Relaxed structures from a DFT study of a free-standing (10-10) film of 12 cation layers cut from α (corundum, R-3c) Al2O3; indexed on a 4.8 × 4.8 × 13.0 Å cell, with 6 HF taken up on each face per 62 Å² cell

They can include metastable forms, forms that only their symmetry keeps from distorting, and reference structures, such as a clean host or a free molecule. Many lattices were held, and may come from another functional. Learned potentials proposed many of the starting structures, and made any amorphous part.

A film (48 Al, 12 F, 12 H and 72 O atoms), relaxed in r2SCAN+rVV10:
144
Lattice="4.7496 0 0 0 12.9631 0 0 0 31.8" pbc="T T F"
F 3.341 1.039 7.007
F 1.433 7.52 7.009
F 1.513 3.301 7.076
F 3.26 9.781 7.077
F 3.03 5.453 7.198
F 1.744 11.934 7.198
H 4.538 3.218 7.522
H 0.238 9.698 7.521
H 0.352 5.318 7.616
H 4.424 11.799 7.615
H 0.256 1.102 7.653
H 4.521 7.584 7.654
Al 2.488 0.284 8.273
O 3.998 3.261 8.33
Al 2.396 4.087 8.31
Al 2.288 6.766 8.274
O 0.777 9.743 8.331
Al 2.379 10.568 8.311
O 0.89 5.422 8.417
O 3.886 11.904 8.415
O 0.805 1.048 8.469
O 3.971 7.529 8.47
O 3.055 5.414 9.624
O 1.721 11.895 9.624
O 3.35 1.067 9.734
Al 0.022 2.403 9.717
O 1.426 7.549 9.736
Al 0.004 8.884 9.718
O 1.668 3.23 9.83
Al 4.689 6.229 9.799
O 3.108 9.712 9.831
Al 0.087 12.711 9.798
O 0.767 1.072 10.987
O 4.01 7.554 10.988
Al 2.414 1.915 11.091
O 3.848 3.233 11.101
Al 2.373 4.548 11.092
Al 2.362 8.397 11.092
O 0.929 9.715 11.102
Al 2.403 11.03 11.092
O 0.72 5.388 11.225
O 4.057 11.87 11.225
O 1.66 3.233 12.36
O 3.117 9.714 12.36
Al 0.025 0.234 12.486
Al 0.008 4.07 12.475
O 3.296 5.393 12.474
Al 0.003 6.715 12.487
Al 0.02 10.552 12.476
O 1.481 11.875 12.474
O 3.128 1.074 12.584
O 1.649 7.556 12.585
O 0.733 5.396 13.737
O 4.044 11.878 13.737
O 0.942 1.075 13.846
Al 2.391 2.395 13.841
Al 2.38 6.233 13.845
O 3.836 7.557 13.846
Al 2.388 8.876 13.841
Al 2.398 12.715 13.844
O 4.036 3.233 13.958
O 0.742 9.715 13.958
O 3.121 1.073 15.104
O 1.657 7.554 15.104
Al 0.017 1.915 15.217
O 1.471 3.235 15.214
Al 0.013 4.555 15.218
Al 0.012 8.397 15.217
O 3.308 9.716 15.214
Al 0.016 11.037 15.218
O 3.114 5.394 15.326
O 1.665 11.876 15.326
O 4.039 3.235 16.475
O 0.739 9.717 16.475
Al 2.392 0.233 16.585
Al 2.391 4.075 16.583
O 0.933 5.395 16.588
Al 2.387 6.714 16.585
Al 2.388 10.557 16.583
O 3.846 11.877 16.588
O 0.747 1.075 16.697
O 4.032 7.557 16.697
O 3.117 5.397 17.844
O 1.662 11.878 17.843
O 3.317 1.073 17.955
Al 0.024 2.397 17.957
Al 0.013 6.235 17.961
O 1.462 7.554 17.955
Al 0.007 8.878 17.957
Al 0.016 12.717 17.961
O 1.67 3.234 18.064
O 3.109 9.715 18.064
O 0.754 1.074 19.217
O 4.025 7.555 19.217
Al 2.401 1.914 19.315
O 3.857 3.236 19.327
Al 2.396 4.559 19.326
Al 2.379 8.396 19.315
O 0.923 9.717 19.327
Al 2.384 11.041 19.325
O 0.743 5.397 19.441
O 4.036 11.878 19.441
O 1.684 3.241 20.576
O 3.096 9.723 20.576
Al 0.041 0.232 20.71
Al 0.03 4.081 20.71
O 3.305 5.396 20.7
Al 4.739 6.714 20.71
Al 0 10.562 20.709
O 1.475 11.877 20.699
O 3.143 1.075 20.814
O 1.637 7.557 20.814
Al 2.463 2.399 22.003
O 0.735 5.399 21.971
Al 2.318 8.881 22.003
O 4.045 11.88 21.97
O 0.977 1.08 22.066
Al 2.381 6.226 22.084
O 3.803 7.561 22.066
Al 2.399 12.707 22.084
O 4.098 3.215 22.177
O 0.683 9.696 22.177
O 3.182 1.099 23.331
O 1.599 7.581 23.332
O 1.513 3.206 23.385
O 3.268 9.688 23.385
Al 0.115 1.864 23.527
Al 0.007 4.542 23.492
O 3.155 5.368 23.471
Al 4.666 8.345 23.528
Al 0.024 11.024 23.491
O 1.626 11.849 23.47
H 2.632 1.045 24.148
H 2.149 7.526 24.148
H 2.052 3.31 24.185
H 2.73 9.792 24.186
H 2.615 5.411 24.28
H 2.165 11.893 24.28
F 4.122 3.177 24.604
F 0.661 9.658 24.603
F 0.891 5.328 24.725
F 3.893 11.81 24.725
F 0.97 1.108 24.792
F 3.812 7.591 24.793

A film (48 Al, 12 F, 12 H and 72 O atoms), relaxed in r2SCAN+rVV10:
144
Lattice="4.7496 0 0 0 12.9631 0 0 0 32.5" pbc="T T F"
F 3.338 1.04 6.978
F 1.511 3.303 7.043
F 1.429 7.521 6.979
F 3.257 9.783 7.042
F 3.027 5.454 7.167
F 1.74 11.935 7.166
H 4.535 3.218 7.491
H 0.235 9.699 7.49
H 0.251 1.103 7.623
H 0.348 5.319 7.587
H 4.519 7.584 7.624
H 4.42 11.801 7.584
Al 2.484 0.284 8.243
Al 2.285 6.766 8.243
O 3.995 3.262 8.3
Al 2.393 4.087 8.279
O 0.774 9.743 8.3
Al 2.376 10.568 8.278
O 0.802 1.049 8.439
O 0.887 5.423 8.386
O 3.967 7.53 8.44
O 3.882 11.904 8.385
O 3.052 5.414 9.595
O 1.717 11.896 9.593
O 3.347 1.068 9.705
Al 0.019 2.404 9.688
O 1.423 7.55 9.706
Al 0.001 8.885 9.688
O 1.665 3.231 9.801
Al 4.687 6.23 9.77
O 3.105 9.712 9.8
Al 0.083 12.711 9.768
O 0.764 1.072 10.958
O 4.007 7.554 10.959
Al 2.411 1.915 11.063
O 3.845 3.234 11.073
Al 2.37 4.549 11.063
Al 2.359 8.397 11.063
O 0.926 9.715 11.072
Al 2.4 11.03 11.062
O 0.717 5.388 11.197
O 4.054 11.87 11.196
O 1.657 3.232 12.332
O 3.114 9.714 12.331
Al 0.004 4.07 12.449
O 3.293 5.393 12.447
Al 0.017 10.551 12.447
O 1.478 11.875 12.445
Al 0.022 0.234 12.458
Al 0 6.715 12.46
O 3.125 1.074 12.556
O 1.646 7.555 12.558
O 0.73 5.395 13.712
O 4.041 11.876 13.709
O 0.939 1.075 13.819
Al 2.387 2.395 13.814
Al 2.377 6.232 13.82
O 3.833 7.556 13.821
Al 2.385 8.875 13.813
Al 2.395 12.714 13.817
O 4.033 3.233 13.932
O 0.739 9.714 13.931
O 3.119 1.072 15.078
O 1.654 7.553 15.08
Al 0.015 1.914 15.191
O 1.468 3.234 15.19
Al 0.01 4.554 15.194
Al 0.008 8.394 15.193
O 3.305 9.714 15.187
Al 0.013 11.035 15.19
O 3.111 5.394 15.303
O 1.662 11.875 15.299
O 4.037 3.234 16.452
O 0.736 9.714 16.451
Al 2.39 0.232 16.558
Al 2.388 4.074 16.562
O 0.93 5.393 16.567
Al 2.384 6.713 16.562
Al 2.385 10.554 16.557
O 3.843 11.875 16.56
O 0.745 1.074 16.672
O 4.03 7.555 16.676
O 3.114 5.394 17.825
O 1.66 11.875 17.816
O 3.315 1.072 17.93
Al 0.021 2.396 17.934
Al 0.011 6.232 17.944
O 1.459 7.551 17.935
Al 0.004 8.875 17.934
Al 0.014 12.714 17.932
O 1.667 3.234 18.044
O 3.106 9.712 18.039
O 0.753 1.073 19.19
O 4.023 7.551 19.2
Al 2.398 1.916 19.29
O 3.854 3.235 19.308
Al 2.394 4.56 19.311
Al 2.376 8.39 19.297
O 0.92 9.712 19.306
Al 2.384 11.034 19.296
O 0.741 5.394 19.427
O 4.036 11.875 19.413
O 1.68 3.236 20.56
O 3.095 9.717 20.551
Al 0.043 0.225 20.677
Al 0.027 4.077 20.696
O 3.303 5.394 20.69
Al 4.736 6.714 20.702
Al 4.748 10.556 20.689
O 1.476 11.875 20.666
O 3.144 1.074 20.785
O 1.635 7.555 20.798
O 4.038 11.875 21.937
O 0.976 1.062 22.041
Al 2.456 2.394 21.988
O 0.733 5.388 21.96
Al 2.32 8.877 21.987
Al 2.413 12.72 22.03
Al 2.378 6.223 22.08
O 3.804 7.566 22.063
O 4.093 3.202 22.161
O 0.686 9.707 22.168
O 3.171 1.068 23.297
O 1.593 7.564 23.305
F 1.612 11.854 23.347
O 1.506 3.189 23.372
O 3.24 9.721 23.358
Al 0.105 1.836 23.508
Al 0.005 4.524 23.48
O 3.156 5.361 23.465
Al 4.666 8.367 23.533
Al 0.013 11.025 23.473
H 2.644 0.937 24.122
H 2.14 7.54 24.123
H 2.634 9.875 24.112
H 2.043 3.269 24.177
H 2.608 5.392 24.268
F 4.115 3.148 24.586
O 0.737 9.692 24.602
F 0.975 1.065 24.745
F 0.883 5.306 24.723
F 3.987 11.885 24.692
F 3.801 7.614 24.802
H 0.462 9.759 25.522

A film (48 Al, 12 F, 12 H and 72 O atoms), relaxed in r2SCAN+rVV10:
144
Lattice="4.7496 0 0 0 12.9631 0 0 0 31.8" pbc="T T F"
F 3.327 1.054 7.005
F 1.416 7.536 7.005
F 1.498 3.316 7.071
F 3.243 9.797 7.071
F 3.014 5.468 7.193
F 1.728 11.949 7.194
H 4.522 3.231 7.517
H 0.222 9.712 7.517
H 0.336 5.332 7.613
H 4.408 11.814 7.612
H 0.239 1.116 7.65
H 4.505 7.598 7.65
Al 2.472 0.299 8.269
O 3.983 3.276 8.327
Al 2.38 4.101 8.306
Al 2.272 6.781 8.269
O 0.761 9.757 8.327
Al 2.363 10.583 8.306
O 0.874 5.437 8.412
O 3.869 11.918 8.412
O 0.79 1.062 8.466
O 3.954 7.544 8.467
O 3.039 5.427 9.621
O 1.705 11.909 9.621
O 3.335 1.081 9.732
Al 0.006 2.417 9.714
O 1.41 7.563 9.732
Al 4.738 8.898 9.714
O 1.653 3.244 9.828
Al 4.674 6.243 9.796
O 3.092 9.725 9.828
Al 0.071 12.724 9.795
O 0.751 1.085 10.985
O 3.994 7.567 10.985
Al 2.399 1.928 11.09
O 3.832 3.246 11.099
Al 2.358 4.562 11.089
Al 2.347 8.41 11.089
O 0.913 9.728 11.1
Al 2.388 11.043 11.089
O 0.704 5.401 11.223
O 4.042 11.883 11.223
O 1.645 3.245 12.359
O 3.101 9.727 12.359
Al 0.01 0.246 12.485
Al 4.742 4.082 12.475
O 3.281 5.406 12.473
Al 4.737 6.728 12.485
Al 0.004 10.564 12.475
O 1.465 11.888 12.473
O 3.113 1.087 12.583
O 1.633 7.568 12.584
O 0.718 5.407 13.737
O 4.029 11.889 13.737
O 0.927 1.087 13.846
Al 2.375 2.407 13.841
Al 2.365 6.244 13.845
O 3.82 7.569 13.847
Al 2.372 8.888 13.841
Al 2.382 12.726 13.845
O 4.021 3.245 13.958
O 0.725 9.727 13.958
O 3.106 1.084 15.105
O 1.641 7.565 15.106
Al 0.003 1.926 15.219
O 1.456 3.246 15.215
Al 4.748 4.566 15.219
Al 4.745 8.407 15.219
O 3.292 9.727 15.215
Al 0 11.047 15.219
O 3.099 5.406 15.328
O 1.649 11.887 15.328
O 4.025 3.245 16.478
O 0.723 9.727 16.478
Al 2.378 0.244 16.587
Al 2.376 4.085 16.587
O 0.918 5.405 16.59
Al 2.37 6.725 16.587
Al 2.372 10.566 16.587
O 3.83 11.887 16.59
O 0.733 1.086 16.701
O 4.016 7.567 16.701
O 3.102 5.407 17.848
O 1.647 11.888 17.848
O 3.304 1.083 17.959
Al 0.011 2.407 17.96
Al 4.748 6.245 17.965
O 1.445 7.565 17.959
Al 4.738 8.888 17.96
Al 0.001 12.727 17.965
O 1.657 3.243 18.068
O 3.092 9.725 18.068
O 0.741 1.082 19.224
O 4.008 7.564 19.225
Al 2.388 1.923 19.321
O 3.846 3.247 19.331
Al 2.384 4.57 19.332
Al 2.361 8.404 19.321
O 0.904 9.728 19.331
Al 2.366 11.051 19.332
O 0.73 5.405 19.444
O 4.02 11.887 19.443
O 1.675 3.248 20.58
O 3.076 9.729 20.58
Al 0.028 0.24 20.719
Al 0.023 4.09 20.71
O 3.292 5.405 20.713
Al 4.723 6.722 20.719
Al 4.727 10.572 20.71
O 1.458 11.886 20.713
O 3.134 1.087 20.821
O 1.617 7.569 20.821
Al 2.464 2.408 22.007
O 0.734 5.404 21.965
Al 2.288 8.89 22.007
O 4.017 11.885 21.965
O 0.973 1.089 22.081
Al 2.367 6.227 22.106
O 3.778 7.571 22.082
Al 2.384 12.709 22.105
O 4.091 3.233 22.183
O 0.66 9.714 22.183
O 3.193 1.105 23.334
O 1.559 7.586 23.334
O 1.517 3.22 23.389
O 3.235 9.702 23.39
Al 0.128 1.864 23.546
Al 0.018 4.534 23.481
O 3.152 5.355 23.491
Al 4.624 8.346 23.546
Al 4.734 11.016 23.481
O 1.599 11.836 23.491
H 2.671 1.086 24.166
H 2.076 3.434 24.155
H 2.081 7.567 24.166
H 2.676 9.915 24.156
H 1.739 12.26 24.35
H 3.011 5.777 24.351
F 4.137 3.147 24.613
F 0.615 9.63 24.613
F 0.79 5.361 24.738
F 3.963 11.844 24.738
F 1.003 1.079 24.795
F 3.753 7.56 24.795

A film (48 Al, 12 F, 12 H and 72 O atoms), relaxed in r2SCAN+rVV10:
144
Lattice="4.7496 0 0 0 12.9631 0 0 0 33.3" pbc="T T F"
H 1.928 11.904 7.004
H 1.888 8.461 7.508
F 3.326 1.027 7.708
O 1.485 7.589 7.724
F 1.51 3.323 7.844
F 2.96 9.693 7.763
O 1.636 11.938 7.919
F 2.94 5.466 7.963
H 0.541 7.711 8.008
H 4.665 3.408 8.325
H 0.247 1.15 8.406
H 4.512 11.778 8.394
Al 2.463 0.304 8.992
Al 2.445 4.09 9.047
O 4.032 3.28 9.062
Al 2.43 6.782 9.117
F 0.764 9.764 9.147
Al 2.361 10.62 9.083
O 3.888 11.88 9.143
O 0.788 1.079 9.224
F 0.905 5.473 9.217
O 4.024 7.541 9.283
O 3.073 5.408 10.377
Al 4.701 8.836 10.444
O 1.696 11.905 10.352
O 3.332 1.079 10.456
Al 0.022 2.423 10.459
Al 4.686 6.288 10.527
O 1.446 7.567 10.493
Al 0.057 12.731 10.538
O 1.669 3.257 10.561
O 3.097 9.743 10.566
O 0.754 1.085 11.725
Al 2.406 1.928 11.832
O 3.839 3.236 11.846
Al 2.361 4.564 11.839
O 4.002 7.576 11.785
O 0.906 9.724 11.832
Al 2.382 11.04 11.838
Al 2.348 8.413 11.853
O 0.709 5.406 11.961
O 4.035 11.887 11.965
O 1.647 3.242 13.099
O 3.093 9.733 13.107
Al 0.01 0.244 13.231
Al 4.744 4.083 13.217
O 3.284 5.397 13.226
Al 4.742 6.725 13.241
Al 0.003 10.556 13.213
O 1.462 11.889 13.213
O 3.114 1.084 13.325
O 1.638 7.566 13.342
O 0.722 5.403 14.484
O 4.029 11.887 14.48
O 0.929 1.085 14.591
Al 2.377 2.406 14.586
Al 2.369 6.242 14.594
O 3.822 7.564 14.604
Al 2.372 8.885 14.593
Al 2.383 12.724 14.59
O 4.024 3.241 14.704
O 0.725 9.726 14.703
O 3.108 1.081 15.851
O 1.642 7.563 15.855
Al 0.005 1.923 15.966
O 1.457 3.242 15.962
Al 4.748 4.562 15.965
Al 4.746 8.405 15.968
O 3.293 9.728 15.963
Al 0.001 11.046 15.963
O 3.1 5.401 16.077
O 1.65 11.886 16.073
O 4.025 3.241 17.227
O 0.725 9.726 17.223
Al 2.38 0.241 17.334
Al 2.376 4.081 17.337
O 0.918 5.4 17.337
Al 2.372 6.722 17.333
Al 2.374 10.565 17.335
O 3.833 11.886 17.338
O 0.734 1.083 17.45
O 4.017 7.564 17.445
O 3.101 5.402 18.597
O 1.651 11.886 18.596
O 3.305 1.079 18.71
Al 0.009 2.404 18.71
Al 4.748 6.243 18.707
O 1.448 7.564 18.696
Al 4.745 8.885 18.706
Al 0.004 12.722 18.715
O 1.655 3.24 18.82
O 3.098 9.725 18.816
O 0.741 1.081 19.975
O 4.015 7.561 19.958
Al 2.387 1.921 20.07
O 3.839 3.239 20.087
Al 2.38 4.572 20.087
Al 2.369 8.403 20.058
O 0.911 9.731 20.075
Al 2.372 11.045 20.083
O 0.72 5.395 20.194
O 4.024 11.886 20.202
O 1.663 3.24 21.335
O 3.086 9.722 21.339
Al 4.725 6.715 21.447
Al 0.034 0.237 21.469
Al 0.01 4.087 21.462
O 3.283 5.404 21.468
O 1.629 7.553 21.515
Al 4.738 10.564 21.461
O 1.467 11.892 21.455
O 3.131 1.08 21.575
O 0.725 5.386 22.734
O 4.046 11.872 22.74
O 0.959 1.086 22.845
Al 2.434 2.397 22.763
O 3.824 7.562 22.807
Al 2.314 8.841 22.774
Al 2.4 12.705 22.842
O 4.073 3.223 22.948
Al 2.33 6.292 22.856
O 0.701 9.72 22.923
O 1.652 7.588 24.017
O 3.165 1.087 24.077
F 3.283 9.656 24.083
O 1.516 3.25 24.157
Al 4.739 4.509 24.217
F 3.142 5.365 24.153
Al 0.058 8.347 24.183
O 1.661 11.849 24.239
Al 0.09 1.863 24.308
Al 0.074 11.04 24.254
H 2.623 1.016 24.895
H 2.14 3.351 24.906
H 2.294 11.722 24.976
H 2.92 7.418 25.292
F 0.569 9.663 25.337
O 4.013 3.192 25.381
F 0.588 5.436 25.538
F 3.89 11.807 25.456
F 0.953 1.14 25.592
O 3.863 7.54 25.576
H 4.267 6.668 25.792
H 4.306 3.226 26.296

A film (48 Al, 12 F, 12 H and 72 O atoms), relaxed in r2SCAN+rVV10:
144
Lattice="4.7496 0 0 0 12.9631 0 0 0 32.8" pbc="T T F"
H 1.926 11.897 6.987
H 1.886 8.456 7.492
F 3.325 1.021 7.692
O 1.483 7.583 7.709
F 2.958 9.687 7.745
F 1.509 3.317 7.828
F 2.939 5.461 7.945
O 1.634 11.932 7.902
H 0.539 7.704 7.994
H 4.664 3.403 8.306
H 0.245 1.144 8.388
H 4.51 11.772 8.376
Al 2.461 0.298 8.974
O 4.031 3.275 9.044
Al 2.444 4.084 9.029
Al 2.429 6.776 9.1
F 0.762 9.759 9.13
Al 2.36 10.615 9.066
O 3.886 11.874 9.125
O 0.787 1.073 9.206
F 0.904 5.467 9.2
O 4.024 7.535 9.266
O 1.695 11.9 10.334
O 3.33 1.074 10.437
Al 0.021 2.418 10.44
O 3.072 5.404 10.36
Al 4.7 8.831 10.427
O 1.668 3.252 10.543
Al 4.686 6.283 10.51
O 1.445 7.562 10.477
O 3.096 9.737 10.549
Al 0.056 12.725 10.519
O 0.752 1.08 11.706
Al 2.405 1.924 11.812
O 3.838 3.232 11.827
Al 2.36 4.56 11.821
O 4.001 7.571 11.769
Al 2.347 8.408 11.836
O 0.905 9.719 11.815
Al 2.381 11.035 11.82
O 0.708 5.402 11.943
O 4.034 11.882 11.946
O 1.647 3.238 13.079
O 3.092 9.728 13.089
Al 0.009 0.24 13.211
Al 4.744 4.079 13.198
O 3.284 5.394 13.207
Al 4.741 6.721 13.225
Al 0.002 10.552 13.195
O 1.461 11.884 13.194
O 3.112 1.08 13.304
O 1.637 7.563 13.326
O 0.722 5.399 14.466
O 4.028 11.883 14.46
O 0.927 1.081 14.569
Al 2.377 2.402 14.565
Al 2.369 6.239 14.576
O 3.821 7.561 14.587
Al 2.371 8.881 14.576
Al 2.381 12.72 14.57
O 4.024 3.238 14.683
O 0.724 9.722 14.686
O 3.107 1.078 15.827
O 1.641 7.56 15.841
Al 0.003 1.92 15.943
O 1.457 3.24 15.941
Al 4.748 4.558 15.946
O 3.292 9.723 15.946
Al 0 11.042 15.943
Al 4.746 8.402 15.951
O 3.1 5.399 16.058
O 1.649 11.882 16.053
O 4.025 3.239 17.203
O 0.725 9.723 17.208
Al 2.379 0.24 17.311
Al 2.376 4.078 17.315
O 0.918 5.398 17.319
Al 2.372 6.718 17.317
Al 2.374 10.564 17.318
O 3.832 11.882 17.316
O 0.733 1.08 17.422
O 4.017 7.562 17.433
O 3.1 5.401 18.577
O 1.65 11.883 18.577
O 3.303 1.079 18.677
Al 0.007 2.401 18.687
Al 4.747 6.237 18.691
O 1.447 7.558 18.688
Al 4.743 8.884 18.688
Al 0.003 12.724 18.689
O 1.653 3.239 18.798
O 3.097 9.722 18.799
O 0.737 1.077 19.939
Al 2.385 1.914 20.048
O 4.012 7.561 19.951
Al 2.367 8.404 20.038
O 3.84 3.245 20.055
Al 2.38 4.556 20.061
O 0.913 9.72 20.063
Al 2.37 11.058 20.07
O 0.728 5.401 20.178
O 4.032 11.876 20.176
O 1.664 3.24 21.323
O 3.088 9.722 21.311
Al 0.03 0.235 21.436
Al 0.013 4.08 21.44
O 3.288 5.408 21.431
Al 4.723 6.712 21.436
Al 4.742 10.572 21.435
O 3.124 1.066 21.504
O 1.623 7.558 21.545
O 1.471 11.883 21.455
O 0.713 5.41 22.713
Al 2.303 8.867 22.716
O 4.043 11.85 22.725
O 0.927 1.072 22.795
Al 2.425 2.362 22.77
Al 2.362 6.219 22.815
O 3.791 7.573 22.804
O 4.053 3.247 22.901
O 0.683 9.694 22.911
Al 2.425 12.769 22.87
O 3.111 1.121 24.007
O 1.433 3.181 24.148
O 1.606 7.602 24.066
F 3.233 9.686 24.054
Al 4.697 1.895 24.16
Al 4.728 4.55 24.236
O 3.125 5.378 24.208
Al 0.094 11.002 24.18
O 1.674 11.835 24.247
Al 4.671 8.314 24.255
H 1.995 3.25 24.935
H 2.183 7.582 24.872
H 2.321 11.633 24.943
H 2.57 5.407 25.008
H 1.695 0.833 25.345
F 4.055 3.207 25.339
F 0.538 9.647 25.32
F 0.855 5.354 25.465
F 3.755 7.614 25.501
F 4.018 11.828 25.462
O 0.772 1.038 25.619
H 0.313 0.191 25.813

A film (48 Al, 12 F, 12 H and 72 O atoms), relaxed in r2SCAN+rVV10:
144
Lattice="4.7496 0 0 0 12.9631 0 0 0 33.3" pbc="T T F"
H 1.926 11.896 7.012
H 1.887 8.454 7.517
F 3.322 1.019 7.716
O 1.483 7.582 7.732
F 2.963 9.683 7.776
F 1.507 3.317 7.852
O 1.634 11.929 7.927
F 2.939 5.46 7.971
H 0.54 7.704 8.017
H 4.663 3.402 8.332
H 0.245 1.143 8.412
H 4.51 11.77 8.402
Al 2.461 0.296 9
O 4.03 3.273 9.069
Al 2.444 4.083 9.053
Al 2.429 6.775 9.125
Al 2.361 10.613 9.092
O 0.786 1.072 9.23
F 0.904 5.466 9.225
F 0.763 9.758 9.156
O 3.887 11.872 9.151
O 4.023 7.534 9.29
O 3.072 5.403 10.384
O 1.695 11.899 10.359
O 3.33 1.072 10.462
Al 0.021 2.417 10.465
Al 4.685 6.282 10.533
O 1.445 7.561 10.5
Al 4.7 8.83 10.452
Al 0.056 12.724 10.544
O 1.667 3.25 10.566
O 3.096 9.736 10.574
O 0.752 1.079 11.731
Al 2.404 1.923 11.836
Al 2.36 4.558 11.844
O 4.001 7.571 11.792
O 0.905 9.718 11.839
Al 2.381 11.035 11.845
O 3.838 3.23 11.85
Al 2.347 8.408 11.858
O 0.708 5.401 11.966
O 4.034 11.882 11.971
O 1.646 3.237 13.102
O 3.092 9.728 13.112
Al 0.009 0.239 13.235
Al 4.744 4.079 13.22
O 3.284 5.392 13.229
Al 4.741 6.72 13.247
Al 0.002 10.551 13.218
O 1.461 11.883 13.218
O 3.112 1.079 13.329
O 1.637 7.562 13.347
O 0.722 5.399 14.486
O 4.028 11.883 14.484
O 0.928 1.08 14.593
Al 2.377 2.401 14.587
Al 2.369 6.239 14.596
O 3.821 7.561 14.608
Al 2.371 8.881 14.598
Al 2.381 12.72 14.593
O 4.024 3.237 14.704
O 0.724 9.722 14.707
O 3.107 1.078 15.852
O 1.641 7.561 15.859
Al 0.004 1.92 15.966
O 1.458 3.239 15.96
Al 4.749 4.558 15.965
Al 4.745 8.403 15.97
O 3.291 9.725 15.966
Al 4.749 11.043 15.966
O 3.1 5.398 16.075
O 1.649 11.882 16.075
O 4.027 3.239 17.224
O 0.723 9.725 17.227
Al 2.379 0.239 17.335
Al 2.378 4.079 17.329
O 0.918 5.399 17.334
Al 2.371 6.72 17.334
Al 2.372 10.564 17.335
O 3.831 11.883 17.339
O 0.734 1.08 17.447
O 4.016 7.563 17.448
O 3.101 5.401 18.589
O 1.649 11.885 18.596
O 3.306 1.077 18.707
Al 0.012 2.4 18.706
Al 4.747 6.241 18.703
O 1.445 7.562 18.701
Al 4.74 8.887 18.708
Al 0.002 12.721 18.717
O 1.659 3.238 18.81
O 3.093 9.724 18.814
O 0.744 1.079 19.97
O 4.007 7.563 19.961
Al 2.391 1.918 20.068
O 3.845 3.24 20.076
Al 2.379 4.561 20.068
Al 2.363 8.407 20.054
O 0.905 9.727 20.082
Al 2.369 11.05 20.082
O 0.726 5.4 20.183
O 4.024 11.885 20.202
O 1.671 3.244 21.322
O 3.078 9.726 21.327
O 3.285 5.405 21.437
Al 4.717 6.715 21.446
Al 0.04 0.241 21.473
Al 0.018 4.084 21.457
O 1.615 7.563 21.544
Al 4.732 10.568 21.474
O 1.468 11.889 21.456
O 3.137 1.082 21.568
O 0.724 5.404 22.705
Al 2.285 8.872 22.741
O 4.049 11.873 22.742
O 0.967 1.097 22.833
Al 2.447 2.407 22.759
Al 2.349 6.248 22.803
O 3.786 7.56 22.81
Al 2.406 12.722 22.839
O 4.081 3.237 22.936
O 0.669 9.698 22.944
O 1.596 7.56 24.044
F 3.197 9.672 24.046
O 3.179 1.103 24.069
O 1.526 3.255 24.129
F 3.151 5.379 24.114
Al 0.001 4.557 24.24
O 1.66 11.872 24.227
Al 0.102 1.901 24.301
Al 4.667 8.326 24.275
Al 0.09 11.042 24.269
H 2.635 1.041 24.887
H 2.135 3.402 24.882
H 2.154 7.502 24.863
H 2.297 11.731 24.958
O 4.028 3.228 25.372
O 0.553 9.643 25.392
F 0.761 5.432 25.459
F 3.719 7.57 25.478
F 3.873 11.812 25.459
F 0.952 1.15 25.578
H 4.311 3.292 26.288
H 0.152 9.656 26.265
